Relaxed structures from a DFT study of interstitial H near the interface of amorphous Al2O3 on amorphous InGa3Zn2O8

They can include metastable forms and reference structures, such as a clean host or a free molecule. Learned potentials proposed many of the starting structures, and made any amorphous part.

A periodic cell (Al52Ga30HIn10O158Zn20, net moment 1 μB), relaxed in r2SCAN:
271
Lattice="11 0 0 0 11 0 0 0 25.3497" pbc="T T T"
Ga 8.348 3.913 0.242
O 7.851 9.375 0.234
O 0.266 9.908 0.292
In 2.498 3.91 0.427
Zn 7.558 0.331 0.719
Zn 3.585 0.67 0.674
O 5.596 7.202 0.76
Ga 9.57 9.088 0.936
Ga 5.522 5.24 0.968
Ga 3.409 7.347 1.015
O 5.769 3.191 1.215
O 3.664 5.475 1.164
O 8.932 5.468 1.176
O 1.492 7.732 1.207
In 10.965 6.191 1.255
O 8.954 2.823 1.626
O 2.979 2.294 1.659
Zn 10.902 2.866 1.71
O 3.282 10.072 1.692
O 0.339 0.981 1.776
Zn 1.416 9.729 1.919
O 8.97 10.55 2.144
O 6.26 0.35 2.179
O 0.765 4.464 2.337
O 9.855 7.799 2.339
Ga 6.022 2.091 2.623
O 5.979 5.5 2.812
Zn 8.296 6.409 2.792
O 3.901 7.814 2.801
O 7.236 7.991 3.132
Ga 10.266 0.371 3.181
Zn 8.667 3.672 3.293
Ga 5.6 7.275 3.341
Ga 2.808 2.035 3.438
Ga 3.833 9.802 3.419
In 7.264 10.011 3.477
O 0.371 9.834 3.638
O 4.629 2.526 3.875
Zn 4.748 4.567 3.915
O 0.943 6.722 3.898
O 2.792 0.311 3.986
O 7.25 2.446 3.962
Ga 10.695 8.071 3.978
Ga 1.251 4.814 4.088
O 9.994 1.864 4.289
O 8.701 5.233 4.322
Zn 2.779 7.145 4.388
O 5.386 9.784 4.391
O 1.75 2.942 4.582
O 3.09 5.208 4.692
O 8.647 10.682 4.919
O 2.927 8.945 5.057
Ga 8.3 1.519 5.226
O 5.107 7.237 5.171
Zn 1.584 10.398 5.172
Ga 5.502 2.453 5.568
O 5.892 4.27 5.623
O 9.953 7.944 5.621
O 0.509 4.686 5.835
Zn 10.691 2.897 5.883
Ga 4.61 8.884 5.99
H 2.52 0.582 6.099
O 6.652 1.144 6.135
In 7.797 4.996 6.234
Zn 4.784 5.857 6.412
O 8.75 2.861 6.514
In 2.425 3.855 6.547
Zn 10.725 6.316 6.592
O 0.372 10.232 6.648
O 4.058 2.455 6.744
In 9.115 9.561 6.687
O 4.569 10.467 7.015
O 7.073 9.147 7.191
O 0.944 2.427 7.448
Ga 6.352 10.817 7.441
O 9.185 5.721 7.513
O 1.323 7.053 7.457
Zn 1.602 0.542 7.611
O 6.29 6.026 7.65
O 3.618 5.101 7.75
O 4.188 8.075 7.816
Ga 0.799 8.731 7.757
O 8.767 0.228 8.106
Ga 4.455 1.948 8.465
In 8.035 2.236 8.501
O 10.079 8.824 8.495
O 6.129 1.199 8.722
Zn 2.868 6.713 8.704
O 1.989 9.665 8.744
Ga 3.859 9.823 8.692
In 6.168 7.836 8.777
O 3.171 0.771 8.926
Ga 5.437 4.851 8.953
O 7.114 4.017 9.08
Ga 0.359 2.71 9.21
Zn 8.766 5.133 9.283
O 9.647 3.233 9.545
O 5.508 9.733 9.622
O 4.495 3.325 9.675
O 0.19 0.884 9.756
O 1.592 3.95 9.819
Ga 9.551 10.933 9.803
O 4.837 6.318 9.968
O 7.754 7.318 9.995
Ga 9.479 7.904 9.952
Zn 1.861 0.073 10.314
O 10.03 6.228 10.421
Zn 6.301 0.264 10.581
O 8.193 1.023 10.588
O 2.049 6.952 10.588
Ga 3.064 3.355 10.821
O 9.77 9.479 11.006
In 0.731 5.391 11.194
O 2.96 9.803 11.226
O 2.436 1.753 11.501
In 9.158 2.6 11.686
Zn 7.85 6.306 11.751
Ga 4.444 6.371 11.773
Ga 2.176 8.302 11.87
O 3.513 4.689 12.041
O 5.297 1.031 12.056
O 10.996 3.534 12.075
O 8.187 4.452 12.14
O 6.083 6.898 12.427
Zn 3.642 0.169 12.456
O 10.277 1.051 12.825
Ga 1.052 1.544 12.77
Ga 9.849 9.124 12.859
O 3.49 7.501 12.951
O 8.51 7.836 12.981
O 0.629 8.348 12.991
O 0.664 5.658 13.298
Ga 6.172 1.865 13.404
O 1.961 0.038 13.464
Ga 6.751 8.247 13.543
O 8.018 2.113 13.628
O 5.974 3.677 13.672
Zn 4.094 4.131 13.763
Al 7.82 4.089 13.831
O 6.584 10.044 13.774
Al 0.159 4.071 13.85
O 1.372 2.781 14.036
Al 0.717 7.083 14.273
O 9.713 10.028 14.455
Ga 9.445 0.947 14.587
O 9.534 4.029 14.591
O 7.5 5.611 14.791
Al 3.756 7.522 14.794
O 4.208 5.72 14.996
O 5.522 1.367 15.12
O 5.775 7.627 15.09
O 3.401 9.318 15.084
Al 2.032 10.484 15.113
O 2.111 6.841 15.268
O 10.354 7.295 15.337
Al 6.49 10.852 15.311
O 3.314 3.446 15.514
Al 5.88 5.803 15.618
Al 8.791 6.503 15.714
Al 1.512 2.521 15.811
Al 2.548 5.156 15.849
O 8.079 0.385 15.917
O 10.565 1.917 15.889
O 0.846 4.313 15.851
O 2.332 0.958 16.031
Al 9.977 9.007 15.962
O 0.717 9.668 16.028
O 8.288 8.221 16.088
Al 4.822 2.711 16.162
Al 9.851 3.582 16.377
O 5.849 4.141 16.478
O 5.772 9.817 16.517
Al 6.618 8.225 16.739
Al 4.105 9.372 16.729
O 9.041 5.203 16.93
O 8.152 2.892 16.958
O 4.11 7.662 17.024
O 6.726 6.385 17.179
Al 7.369 4.444 17.361
Al 8.041 1.229 17.478
O 2.646 5.32 17.599
O 4.39 1.965 17.662
O 2.966 10.214 17.654
O 1.633 2.588 17.758
Al 1.213 9.645 17.758
Al 2.768 1.043 17.907
Al 2.938 6.991 18.149
O 10.263 9.141 18.09
O 10.411 3.495 18.19
O 1.479 7.98 18.231
O 6.615 0.637 18.335
Al 1.277 4.355 18.346
O 9.444 0.838 18.485
Al 0.01 1.823 18.52
O 6.928 8.559 18.465
O 0.985 0.234 18.571
O 0.209 5.754 18.593
Al 9.549 5.082 18.949
Al 7.331 6.855 18.932
Al 10.836 7.461 18.951
O 7.595 4.802 19.085
O 9.079 6.891 19.082
Al 5.218 1.582 19.214
Al 9.535 10.266 19.342
Al 6.46 10.085 19.38
O 3.479 0.963 19.669
O 4.812 9.372 19.666
O 3.535 6.813 19.781
O 6.045 2.935 20.135
O 1.965 4.258 20.073
O 6.042 6.462 20.093
O 0.557 1.918 20.238
O 8.041 10.094 20.231
Al 1.073 0.171 20.47
Al 6.228 4.723 20.53
O 5.793 0.486 20.629
Al 4.987 7.848 20.648
O 2.193 9.763 20.597
O 9.864 4.723 20.675
O 0.268 7.525 20.676
Al 3.869 10.502 20.678
Al 3.016 5.511 20.827
O 10.527 10.339 20.767
Al 1.378 3.046 21.252
O 4.447 4.623 21.399
Al 6.647 1.841 21.489
Al 0.113 5.856 21.533
Al 1.81 8.169 21.539
O 6.329 8.589 21.636
O 1.868 6.259 21.933
O 3.668 8.198 21.898
Al 7.687 9.581 21.897
O 8.329 2.358 21.983
O 7.264 4.896 22.039
Al 8.955 4.23 22.153
O 1.085 0.426 22.27
O 2.761 2.466 22.26
O 0.47 3.979 22.406
O 3.993 10.943 22.49
Al 10.707 10.194 22.59
Al 4.203 3.413 22.672
O 9.179 9.07 22.723
O 9.85 6.055 22.768
O 7.181 0.108 22.861
O 5.698 2.48 22.852
Al 2.557 0.838 23.049
O 0.898 8.849 23.045
Al 8.513 1.366 23.47
Al 6.644 5.776 23.458
O 5.068 6.395 23.466
Al 4.275 7.915 23.5
Al 5.451 10.809 23.536
Al 9.309 7.489 23.559
O 10.019 0.488 23.882
O 9.303 3.792 23.957
Al 0.07 3.976 24.085
O 7.643 7.121 24.061
O 5.439 9.151 24.166
O 4.091 3.505 24.433
O 2.941 8.019 24.649
O 2.135 0.568 24.703
Al 5.747 2.609 24.777
O 6.68 4.589 24.843
Al 1.116 8.403 24.793
O 5.157 0.879 24.904
O 7.573 1.925 24.877
O 0.953 5.178 25.006
O 10.329 7.713 24.999
O 0.534 2.607 25.105
Al 6.634 8.202 25.086
Al 0.427 0.762 25.244

A periodic cell (Al52Ga30HIn10O158Zn20, charge +1), relaxed in r2SCAN:
271
Lattice="11 0 0 0 11 0 0 0 25.3497" pbc="T T T"
Ga 8.356 3.879 0.242
O 7.86 9.361 0.242
O 0.266 9.909 0.288
In 2.489 3.904 0.427
Zn 7.554 0.311 0.703
Zn 3.595 0.725 0.684
O 5.741 7.17 0.894
Ga 9.573 9.081 0.934
Ga 5.549 5.192 0.953
Ga 3.324 7.286 0.998
O 5.765 3.154 1.214
O 3.686 5.47 1.154
O 8.915 5.452 1.166
In 10.926 6.18 1.209
O 1.469 7.738 1.204
O 8.951 2.806 1.641
O 2.954 2.317 1.704
Zn 10.903 2.882 1.71
O 0.333 1 1.776
Zn 1.389 9.692 1.904
O 3.112 10.449 2.042
O 8.988 10.538 2.147
O 6.28 0.323 2.177
O 0.751 4.498 2.32
O 9.869 7.783 2.334
Ga 6.039 2.062 2.625
O 3.92 7.909 2.692
O 6.008 5.432 2.797
Zn 8.312 6.363 2.812
Ga 5.632 7.249 3.111
Ga 10.264 0.392 3.175
O 7.286 7.961 3.213
Zn 8.68 3.613 3.332
Ga 2.822 2.057 3.473
Ga 3.891 9.763 3.493
In 7.312 9.99 3.468
O 0.372 9.845 3.63
O 4.646 2.507 3.876
Zn 4.783 4.558 3.933
O 1.021 6.767 3.907
O 7.233 2.405 4.006
Ga 10.712 8.05 3.964
Ga 1.247 4.849 4.066
O 9.967 1.871 4.289
O 8.728 5.193 4.336
Zn 2.888 7.123 4.389
O 5.449 9.847 4.416
O 2.943 0.472 4.532
O 1.694 2.951 4.551
O 3.098 5.17 4.659
O 8.671 10.661 4.941
O 5.066 7.216 5.02
O 3.01 8.943 5.026
Zn 1.537 10.172 5.176
H 3.462 0.668 5.339
Ga 8.305 1.484 5.274
Ga 5.562 2.453 5.565
O 5.907 4.267 5.639
O 10.004 7.968 5.626
O 0.515 4.718 5.813
Zn 10.686 2.936 5.858
Ga 4.792 8.863 5.984
O 6.669 1.139 6.21
In 7.808 4.994 6.246
Zn 4.805 5.907 6.368
O 8.764 2.845 6.538
In 2.431 3.873 6.51
Zn 10.739 6.324 6.614
O 4.026 2.406 6.66
In 9.021 9.49 6.688
O 0.479 10.276 6.719
O 4.524 10.499 6.949
O 6.929 9.102 7.064
O 0.934 2.484 7.432
O 9.189 5.736 7.519
O 1.337 7.066 7.454
Ga 6.311 10.802 7.532
O 6.29 6.042 7.619
O 3.641 5.113 7.701
O 4.211 8.069 7.749
Zn 1.389 0.592 7.778
Ga 0.797 8.731 7.81
O 8.633 0.144 8.119
Ga 4.373 1.939 8.409
In 7.986 2.234 8.502
O 10.046 8.803 8.46
Ga 3.811 9.815 8.595
O 6.059 1.249 8.742
Zn 2.865 6.711 8.705
O 3.082 0.743 8.839
In 6.138 7.817 8.785
Ga 5.396 4.845 8.905
O 1.996 9.52 8.905
O 7.084 4.035 9.052
Ga 0.331 2.762 9.201
Zn 8.742 5.141 9.287
O 9.612 3.231 9.54
O 5.524 9.8 9.478
O 0.188 0.862 9.639
O 4.423 3.322 9.613
O 1.569 3.98 9.815
Ga 9.512 10.941 9.799
O 4.81 6.318 9.939
O 7.738 7.333 9.983
Ga 9.464 7.912 9.951
Zn 1.886 0.05 10.349
O 10.018 6.239 10.411
Zn 6.244 0.314 10.576
O 8.17 1.048 10.568
O 2.071 6.938 10.606
Ga 3.037 3.357 10.813
O 9.769 9.491 10.986
In 0.716 5.41 11.207
O 3.004 9.813 11.291
O 2.395 1.746 11.465
In 9.141 2.615 11.692
Zn 7.829 6.318 11.752
Ga 4.417 6.369 11.758
Ga 2.183 8.308 11.874
O 3.521 4.673 12.03
O 5.271 1.055 12.067
O 10.983 3.544 12.072
O 8.171 4.466 12.134
O 6.059 6.925 12.392
Zn 3.645 0.168 12.526
O 10.264 1.049 12.795
Ga 1.036 1.553 12.768
Ga 9.843 9.129 12.851
O 3.475 7.483 12.96
O 8.49 7.858 12.956
O 0.62 8.351 12.979
O 0.658 5.664 13.302
Ga 6.166 1.879 13.412
O 1.939 0.056 13.476
Ga 6.729 8.258 13.532
O 8.013 2.118 13.62
O 5.971 3.69 13.675
Zn 4.086 4.135 13.765
Al 7.813 4.104 13.83
O 6.559 10.056 13.766
Al 0.153 4.077 13.856
O 1.372 2.79 14.027
Al 0.711 7.092 14.273
O 9.707 10.036 14.444
Ga 9.435 0.951 14.577
O 9.523 4.034 14.587
O 7.493 5.625 14.786
Al 3.746 7.52 14.798
O 4.199 5.721 15
O 5.512 1.373 15.12
O 5.765 7.631 15.081
O 3.386 9.323 15.077
Al 2.014 10.488 15.12
O 2.1 6.844 15.274
O 10.341 7.302 15.328
Al 6.48 10.857 15.309
O 3.304 3.448 15.515
Al 5.872 5.805 15.618
Al 8.781 6.509 15.719
Al 1.507 2.522 15.807
O 0.834 4.311 15.845
O 8.071 0.386 15.912
O 10.557 1.918 15.869
Al 2.537 5.158 15.85
O 2.325 0.959 16.036
Al 9.964 9.013 15.953
O 0.701 9.67 16.033
O 8.279 8.23 16.084
Al 4.812 2.716 16.166
Al 9.848 3.583 16.374
O 5.844 4.144 16.478
O 5.761 9.823 16.516
Al 6.608 8.23 16.733
Al 4.093 9.377 16.72
O 9.037 5.204 16.93
O 8.149 2.892 16.955
O 4.104 7.666 17.018
O 6.722 6.391 17.175
Al 7.364 4.442 17.36
Al 8.041 1.23 17.474
O 2.64 5.32 17.599
O 4.381 1.967 17.665
O 2.96 10.212 17.659
O 1.624 2.587 17.76
Al 1.202 9.642 17.763
Al 2.759 1.042 17.909
Al 2.935 6.992 18.148
O 10.259 9.139 18.103
O 10.403 3.49 18.191
O 1.475 7.977 18.235
O 6.613 0.646 18.337
Al 1.281 4.35 18.354
O 9.438 0.833 18.49
Al 0.005 1.821 18.532
O 6.923 8.565 18.459
O 0.984 0.231 18.58
O 0.211 5.746 18.614
Al 9.545 5.077 18.95
Al 7.329 6.86 18.924
Al 10.832 7.459 18.954
O 7.585 4.801 19.085
O 9.075 6.886 19.08
Al 5.21 1.591 19.216
Al 6.461 10.095 19.364
Al 9.528 10.26 19.35
O 3.474 0.965 19.676
O 4.826 9.373 19.691
O 3.539 6.813 19.78
O 6.024 2.947 20.145
O 1.987 4.247 20.075
O 6.05 6.473 20.103
O 0.561 1.913 20.247
O 8.029 10.073 20.241
Al 1.078 0.165 20.475
Al 6.234 4.732 20.529
O 5.791 0.495 20.634
O 2.205 9.758 20.612
O 9.854 4.715 20.679
O 0.259 7.527 20.68
Al 4.987 7.848 20.658
Al 3.878 10.512 20.684
Al 3.02 5.513 20.831
O 10.524 10.344 20.773
Al 1.396 3.036 21.252
O 4.455 4.654 21.443
Al 6.635 1.852 21.488
Al 0.11 5.848 21.522
Al 1.81 8.159 21.534
O 6.306 8.57 21.707
O 1.861 6.254 21.928
O 3.67 8.156 21.918
Al 7.677 9.565 21.907
O 8.319 2.352 21.986
O 7.261 4.895 22.047
Al 8.951 4.221 22.154
O 1.093 0.418 22.282
O 2.773 2.452 22.27
O 0.483 3.973 22.397
O 4.003 10.919 22.509
Al 10.706 10.193 22.587
Al 4.203 3.412 22.685
O 9.18 9.065 22.724
O 9.863 6.038 22.776
O 7.181 0.087 22.882
O 5.695 2.475 22.865
O 0.898 8.845 23.041
Al 2.567 0.823 23.059
Al 8.512 1.351 23.465
Al 6.647 5.763 23.472
Al 9.314 7.48 23.545
Al 4.288 7.922 23.518
O 5.08 6.403 23.622
Al 5.46 10.78 23.554
O 10.025 0.488 23.888
O 9.314 3.778 23.959
Al 0.079 3.982 24.07
O 7.659 7.101 24.064
O 5.438 9.137 24.234
O 4.088 3.488 24.452
O 2.15 0.556 24.723
O 2.945 8.052 24.673
Al 5.756 2.592 24.774
O 6.687 4.55 24.838
Al 1.102 8.413 24.776
O 5.162 0.861 24.919
O 7.581 1.913 24.879
O 0.968 5.191 24.99
O 10.329 7.712 24.991
O 0.558 2.62 25.105
Al 6.658 8.167 25.104
Al 0.432 0.77 25.245

A periodic cell (Al52Ga30HIn10O158Zn20, charge -1), relaxed in r2SCAN:
271
Lattice="11 0 0 0 11 0 0 0 25.3497" pbc="T T T"
Ga 8.353 3.919 0.247
O 7.878 9.385 0.214
O 0.285 9.919 0.308
In 2.522 3.931 0.446
Zn 7.595 0.343 0.719
Zn 3.6 0.619 0.672
O 5.616 7.219 0.738
Ga 9.595 9.09 0.945
Ga 5.521 5.279 0.965
Ga 3.388 7.422 1.033
O 3.669 5.518 1.148
O 5.772 3.203 1.214
O 8.952 5.467 1.17
O 1.486 7.707 1.196
In 10.99 6.191 1.252
O 3.359 9.891 1.523
O 3.002 2.282 1.627
O 8.961 2.818 1.62
Zn 10.913 2.851 1.731
O 0.327 0.954 1.801
Zn 1.461 10.052 1.973
O 6.256 0.359 2.141
O 8.963 10.562 2.127
O 0.792 4.453 2.335
O 9.853 7.791 2.332
Ga 6.012 2.091 2.617
O 5.974 5.499 2.814
Zn 8.319 6.426 2.789
O 3.918 7.779 2.836
O 7.233 7.999 3.12
Ga 10.22 0.352 3.244
Zn 8.67 3.667 3.289
Ga 3.839 9.762 3.325
Ga 2.811 1.987 3.414
Ga 5.616 7.259 3.385
In 7.247 10.022 3.451
O 2.654 0.207 3.639
O 0.331 9.835 3.648
O 4.622 2.489 3.886
Zn 4.739 4.546 3.902
O 0.945 6.715 3.912
O 7.244 2.448 3.951
Ga 10.703 8.076 3.969
Ga 1.282 4.807 4.089
O 9.992 1.904 4.291
O 8.695 5.232 4.307
O 5.364 9.832 4.349
Zn 2.764 7.168 4.408
O 1.799 2.944 4.566
O 3.112 5.232 4.702
O 8.655 10.714 4.861
O 2.948 8.967 5.054
Ga 8.299 1.545 5.231
O 5.162 7.279 5.212
Zn 1.623 10.432 5.183
Ga 5.517 2.461 5.576
O 5.895 4.287 5.597
O 9.866 7.87 5.564
O 0.531 4.68 5.833
Zn 10.693 2.9 5.909
H 2.427 0.654 6.047
Ga 4.625 8.941 5.975
O 6.675 1.16 6.147
In 7.792 5.027 6.219
Zn 4.762 5.866 6.4
O 8.748 2.893 6.517
In 2.432 3.827 6.562
Zn 10.72 6.317 6.564
In 9.138 9.547 6.628
O 0.238 10.16 6.599
O 4.115 2.513 6.788
O 4.673 10.483 7.038
O 7.116 9.123 7.183
Zn 1.734 0.561 7.484
O 0.934 2.437 7.474
O 9.178 5.735 7.51
O 1.233 7.094 7.536
Ga 6.464 10.826 7.482
O 6.273 6.024 7.646
O 3.587 5.134 7.748
O 4.172 8.105 7.832
Ga 0.744 8.795 7.766
O 8.668 0.24 8.062
Ga 4.496 1.957 8.489
In 8.038 2.267 8.507
O 10.036 8.956 8.609
Zn 2.843 6.754 8.684
O 1.994 9.757 8.652
Ga 3.891 9.865 8.684
O 6.159 1.216 8.752
In 6.166 7.842 8.761
O 3.24 0.778 8.986
Ga 5.425 4.868 8.956
O 7.104 4.037 9.107
Ga 0.342 2.69 9.219
Zn 8.754 5.155 9.279
O 9.639 3.252 9.556
O 5.535 9.726 9.645
O 4.492 3.351 9.687
Ga 9.54 10.858 9.731
O 0.131 0.887 9.808
O 1.578 3.937 9.834
O 4.835 6.334 9.972
O 7.739 7.288 10.003
Ga 9.455 7.911 10.001
Zn 1.828 0.079 10.251
O 10.024 6.235 10.437
Zn 6.332 0.255 10.589
O 8.217 0.986 10.58
O 2.051 6.951 10.605
Ga 3.056 3.354 10.821
O 9.717 9.474 11.069
In 0.726 5.386 11.188
O 2.91 9.803 11.195
O 2.428 1.753 11.511
In 9.157 2.563 11.677
Zn 7.826 6.274 11.757
Ga 4.422 6.378 11.766
Ga 2.158 8.307 11.879
O 3.499 4.692 12.047
O 5.3 1.018 12.057
O 10.983 3.524 12.073
O 8.184 4.425 12.153
Zn 3.623 0.173 12.399
O 6.066 6.877 12.445
Ga 1.051 1.53 12.778
O 10.276 1.055 12.868
Ga 9.827 9.105 12.892
O 3.483 7.511 12.958
O 8.505 7.793 13.023
O 0.62 8.34 13.012
O 0.657 5.645 13.304
Ga 6.163 1.849 13.409
O 1.968 0.029 13.467
O 8.008 2.099 13.641
Ga 6.744 8.227 13.55
O 5.965 3.66 13.69
Al 0.141 4.055 13.829
Zn 4.09 4.13 13.76
Al 7.817 4.064 13.839
O 6.593 10.026 13.785
O 1.356 2.777 14.048
Al 0.715 7.069 14.281
O 9.706 10.015 14.485
Ga 9.445 0.938 14.608
O 9.535 4.015 14.603
O 7.497 5.586 14.805
Al 3.754 7.514 14.797
O 4.206 5.713 15.003
O 5.518 1.351 15.129
O 5.775 7.614 15.103
O 3.404 9.308 15.097
Al 2.039 10.476 15.114
O 2.111 6.829 15.275
Al 6.492 10.84 15.317
O 10.36 7.282 15.353
O 3.311 3.438 15.516
Al 5.877 5.79 15.626
Al 8.792 6.492 15.711
Al 1.506 2.514 15.819
O 8.074 0.382 15.929
O 10.566 1.908 15.917
O 0.847 4.303 15.889
Al 2.547 5.145 15.857
O 2.33 0.952 16.035
Al 9.982 8.992 15.983
O 0.725 9.657 16.033
O 8.29 8.204 16.103
Al 4.82 2.702 16.162
Al 9.859 3.581 16.387
O 5.845 4.131 16.49
O 5.776 9.805 16.525
Al 6.62 8.212 16.748
Al 4.109 9.363 16.739
O 9.043 5.199 16.937
O 8.153 2.889 16.968
O 4.112 7.654 17.036
O 6.721 6.373 17.19
Al 7.369 4.442 17.367
Al 8.037 1.227 17.487
O 2.653 5.313 17.607
O 4.39 1.957 17.664
O 2.97 10.211 17.659
O 1.636 2.579 17.767
Al 1.221 9.64 17.761
Al 2.769 1.038 17.91
O 10.262 9.136 18.088
O 10.414 3.493 18.201
Al 2.938 6.985 18.156
O 1.481 7.977 18.237
O 6.613 0.628 18.341
Al 1.272 4.351 18.338
O 9.445 0.837 18.486
Al 0.012 1.818 18.517
O 6.928 8.549 18.475
O 0.984 0.226 18.573
O 0.21 5.754 18.588
Al 7.332 6.846 18.942
Al 9.552 5.081 18.954
Al 10.839 7.457 18.96
O 7.599 4.798 19.091
O 9.081 6.89 19.092
Al 5.218 1.572 19.216
Al 9.542 10.266 19.341
Al 6.458 10.071 19.396
O 3.475 0.957 19.673
O 4.801 9.366 19.655
O 3.536 6.808 19.786
O 6.051 2.925 20.132
O 1.956 4.258 20.074
O 6.039 6.452 20.097
O 0.558 1.913 20.236
O 8.05 10.105 20.227
Al 1.076 0.168 20.472
Al 6.227 4.713 20.535
O 5.788 0.477 20.631
Al 4.985 7.844 20.644
O 2.19 9.758 20.599
O 9.872 4.724 20.678
O 0.275 7.52 20.682
Al 3.866 10.493 20.681
Al 3.015 5.504 20.828
O 10.532 10.334 20.765
Al 1.376 3.042 21.252
O 4.446 4.61 21.386
Al 6.651 1.83 21.491
Al 0.119 5.852 21.544
Al 1.812 8.17 21.558
O 6.341 8.605 21.594
O 1.874 6.254 21.94
O 3.675 8.206 21.896
Al 7.696 9.588 21.892
O 8.335 2.359 21.973
O 7.269 4.894 22.038
Al 8.96 4.231 22.154
O 1.087 0.429 22.269
O 2.761 2.467 22.26
O 0.465 3.967 22.41
O 3.99 10.945 22.488
Al 10.711 10.19 22.592
Al 4.206 3.412 22.671
O 9.183 9.071 22.713
O 7.183 0.119 22.846
O 5.702 2.483 22.846
O 9.852 6.056 22.77
Al 2.557 0.841 23.054
O 0.9 8.853 23.056
O 5.078 6.394 23.424
Al 8.517 1.377 23.467
Al 6.653 5.779 23.457
Al 4.28 7.911 23.502
Al 5.454 10.815 23.529
Al 9.32 7.495 23.562
O 10.014 0.483 23.873
O 9.3 3.786 23.951
O 7.649 7.13 24.046
Al 0.068 3.951 24.093
O 5.459 9.152 24.139
O 4.099 3.519 24.426
O 2.941 8.018 24.627
O 2.127 0.579 24.705
Al 5.744 2.618 24.782
O 6.686 4.601 24.845
Al 1.131 8.42 24.829
O 5.15 0.889 24.885
O 7.572 1.929 24.87
O 0.959 5.149 25.001
O 10.334 7.726 24.996
O 0.495 2.585 25.118
Al 6.654 8.219 25.079
Al 0.411 0.76 25.236
